Relaxed structures: Pm-3m HfRu(100) on Pm-3m BaSnO3(100)

8 cells of HfRu(100) on 5 of BaSnO3(100), with [01-1] along [012]; the film is strained by +1.2% and +1.2% in the plane and −0.4% along its normal. The learned potential PET-MAD placed the film on the substrate, for up to three pairs of terminations. DFT then relaxed up to 6 Å on each side of the interface, with the rest of the substrate held and the rest of the film rigid, and the same atoms of each slab alone.

The interface (25 Ba, 32 Hf, 75 O, 32 Ru and 25 Sn atoms), relaxed in r2SCAN+rVV10:
189
Lattice="4.1233 8.2465 0 -8.2465 4.1233 0 0 0 46.08" pbc="T T F"
O -2.065 2.06 6.877
O -6.188 6.183 6.877
O -2.065 6.183 6.877
O 2.059 6.183 6.877
O -2.065 10.307 6.877
Ba -8.245 4.122 7.001
Ba -4.122 4.122 7.001
Ba 0.001 4.122 7.001
Ba -4.122 8.245 7.001
Ba 0.001 8.245 7.001
Sn -2.063 2.059 8.916
O 0 2.06 8.937
O -6.184 4.122 8.937
O -2.061 4.122 8.937
Sn -6.186 6.183 8.916
O -4.123 6.183 8.937
Sn -2.063 6.183 8.916
O 0 6.183 8.937
Sn 2.061 6.183 8.916
O -6.184 8.245 8.937
O -2.061 8.245 8.937
O 2.062 8.245 8.937
O -4.123 10.307 8.937
Sn -2.063 10.306 8.916
O 0 10.307 8.937
O -2.063 2.062 10.986
Ba -4.126 4.12 11.015
Ba -0.003 4.12 11.015
O -6.186 6.185 10.986
O -2.063 6.185 10.986
O 2.061 6.185 10.986
Ba -4.126 8.244 11.015
Ba -0.002 8.244 11.015
Ba 4.121 8.244 11.015
O -2.063 10.309 10.986
O -4.123 2.062 13.05
Sn -2.062 2.062 13.05
O 0 2.062 13.05
O -6.185 4.123 13.05
O -2.062 4.123 13.05
O 2.062 4.123 13.05
Sn -6.185 6.185 13.05
O -4.123 6.185 13.05
Sn -2.062 6.185 13.05
O 0 6.185 13.05
Sn 2.062 6.185 13.05
O -2.062 8.247 13.05
O 2.062 8.246 13.05
O -4.123 10.308 13.05
Sn -2.062 10.308 13.05
Ba 0 0 15.111
O -2.062 2.062 15.111
Ba -4.123 4.123 15.111
Ba 0 4.123 15.111
O -6.185 6.185 15.111
O -2.062 6.185 15.111
O 2.062 6.185 15.111
Ba -4.123 8.246 15.111
Ba 0 8.246 15.111
O -2.062 10.308 15.111
O -4.123 2.062 17.173
Sn -2.062 2.062 17.173
O 0 2.062 17.173
O -6.185 4.123 17.173
O -2.062 4.123 17.173
O 2.062 4.123 17.173
Sn -6.185 6.185 17.173
O -4.123 6.185 17.173
Sn -2.062 6.185 17.173
O 0 6.185 17.173
Sn 2.062 6.185 17.173
O -2.062 8.247 17.173
O 2.062 8.246 17.173
O -4.123 10.308 17.173
Sn -2.062 10.308 17.173
Ba 0 0 19.235
O -2.062 2.062 19.235
Ba -4.123 4.123 19.235
Ba 0 4.123 19.235
O -6.185 6.185 19.235
O -2.062 6.185 19.235
O 2.062 6.185 19.235
Ba -4.123 8.246 19.235
Ba 0 8.246 19.235
O -2.062 10.308 19.235
Sn -2.068 2.058 21.301
O -0.019 2.065 21.323
O -6.186 4.083 21.332
O -2.059 4.122 21.346
Sn -6.187 6.18 21.276
O -4.107 6.197 21.316
Sn -2.052 6.189 21.294
O 0.012 6.2 21.335
Sn 2.059 6.211 21.308
Sn -2.052 10.287 21.307
O -0.003 10.3 21.335
O 2.067 4.156 21.382
O -2.077 8.243 21.354
O 2.088 8.251 21.36
O -4.124 10.309 21.441
Ba -8.169 4.144 23.314
Ba -4.103 4.156 23.26
Ba 0 4.15 23.276
O -6.193 6.112 23.27
Ba -4.159 8.247 23.301
O -2.155 2.062 23.394
O -1.992 6.153 23.376
Ba -0.004 8.256 23.368
O 1.996 6.291 23.494
O -2.009 10.202 23.475
Sn -1.653 2.096 25.54
Sn 1.77 6.228 25.629
Sn -2.361 6.301 25.585
Sn -1.656 10.471 25.624
O -0.292 6.005 25.848
Sn -6.104 6.378 25.794
O -3.639 2.458 25.994
O 1.793 8.257 26.108
O -1.572 8.495 26.158
O -1.988 4.3 26.538
O -3.921 10.431 26.833
O -7.248 4.872 26.884
O -4.915 7.848 26.946
O 0.624 3.432 27.003
O -4.576 5.139 26.976
Hf -3.499 3.623 27.805
Hf -0.468 4.923 27.811
Hf -5.202 9.533 28.102
Hf -2.777 11.463 28.113
Hf -1.537 8.149 28.201
Hf 1.661 8.652 28.175
Hf 0.453 1.954 28.418
Hf -4.443 6.595 28.438
Ru 0.61 6.843 29.696
Ru -0.47 9.975 29.714
Ru -1.574 2.733 29.799
Ru -2.403 5.841 29.814
Ru 3.634 7.915 29.894
Ru -3.479 8.892 29.934
Ru 1.691 3.745 29.999
Ru -5.671 4.829 30.018
Hf -3.534 3.771 31.362
Hf -0.436 4.796 31.359
Hf 2.649 5.826 31.436
Hf 1.588 8.919 31.442
Hf -2.5 10.988 31.446
Hf 0.558 1.719 31.548
Hf -1.439 7.892 31.455
Hf -4.538 6.85 31.554
Ru -1.494 2.748 33.028
Ru -2.48 5.815 33.032
Ru 0.592 6.853 33.018
Ru -0.44 9.958 33.021
Ru 1.615 3.777 33.077
Ru -5.592 4.788 33.083
Ru 3.667 7.883 33.056
Ru -3.521 8.929 33.065
Hf 0.59 1.706 34.688
Hf -3.533 3.767 34.688
Hf -0.441 4.798 34.688
Hf 2.651 5.829 34.688
Hf -4.564 6.859 34.688
Hf -1.472 7.89 34.688
Hf 1.621 8.921 34.688
Hf -2.503 10.983 34.688
Ru -1.471 2.734 36.217
Ru 1.621 3.764 36.217
Ru -5.594 4.795 36.217
Ru -2.502 5.826 36.217
Ru 0.59 6.857 36.217
Ru 3.683 7.888 36.217
Ru -3.533 8.918 36.217
Ru -0.44 9.949 36.217
Hf 0.59 1.702 37.931
Hf -3.533 3.763 37.931
Hf -0.441 4.794 37.931
Hf 2.652 5.825 37.931
Hf -4.564 6.856 37.931
Hf -1.472 7.887 37.931
Hf 1.621 8.917 37.931
Hf -2.503 10.979 37.931
Ru -1.473 2.731 39.206
Ru 1.619 3.762 39.206
Ru -5.596 4.792 39.206
Ru -2.504 5.823 39.206
Ru 0.588 6.854 39.206
Ru 3.681 7.885 39.206
Ru -3.535 8.916 39.206
Ru -0.442 9.947 39.206

The strained slab of Pm-3m HfRu(100) alone (32 Hf and 32 Ru atoms), relaxed in r2SCAN+rVV10:
64
Lattice="4.1233 8.2465 0 -8.2465 4.1233 0 0 0 25.6" pbc="T T F"
Hf 0.601 1.701 7.43
Hf -3.532 3.758 7.431
Hf -0.442 4.786 7.431
Hf 2.65 5.82 7.432
Hf -4.554 6.852 7.431
Hf -1.459 7.885 7.432
Hf 1.634 8.918 7.43
Hf -2.502 10.976 7.432
Ru -1.464 2.728 8.801
Ru -5.591 4.794 8.802
Ru 0.595 6.856 8.803
Ru -3.526 8.913 8.802
Ru 1.628 3.765 8.901
Ru -2.497 5.822 8.9
Ru 3.687 7.88 8.901
Ru -0.437 9.948 8.901
Hf 0.596 1.7 10.584
Hf -3.528 3.762 10.584
Hf -0.435 4.793 10.584
Hf 2.658 5.823 10.584
Hf -4.558 6.854 10.584
Hf -1.466 7.886 10.584
Hf 1.626 8.915 10.584
Hf -2.497 10.977 10.584
Ru -1.466 2.731 12.099
Ru 1.626 3.762 12.113
Ru -5.589 4.793 12.099
Ru -2.497 5.824 12.113
Ru 0.596 6.854 12.1
Ru 3.688 7.885 12.113
Ru -3.527 8.916 12.1
Ru -0.435 9.947 12.113
Hf 0.596 1.701 13.788
Hf -3.528 3.762 13.788
Hf -0.435 4.793 13.788
Hf 2.657 5.824 13.788
Hf -4.559 6.855 13.788
Hf -1.466 7.886 13.788
Hf 1.626 8.916 13.788
Hf -2.497 10.978 13.788
Ru -1.465 2.729 15.316
Ru 1.627 3.76 15.316
Ru -5.589 4.79 15.316
Ru -2.496 5.821 15.316
Ru 0.596 6.852 15.316
Ru 3.689 7.883 15.316
Ru -3.527 8.914 15.316
Ru -0.434 9.944 15.316
Hf 0.596 1.697 17.03
Hf -3.528 3.758 17.03
Hf -0.435 4.789 17.03
Hf 2.657 5.82 17.03
Hf -4.558 6.851 17.03
Hf -1.466 7.882 17.03
Hf 1.626 8.912 17.03
Hf -2.497 10.974 17.03
Ru -1.467 2.726 18.305
Ru 1.625 3.757 18.305
Ru -5.591 4.788 18.305
Ru -2.498 5.819 18.305
Ru 0.594 6.849 18.305
Ru 3.687 7.88 18.305
Ru -3.529 8.911 18.305
Ru -0.437 9.942 18.305
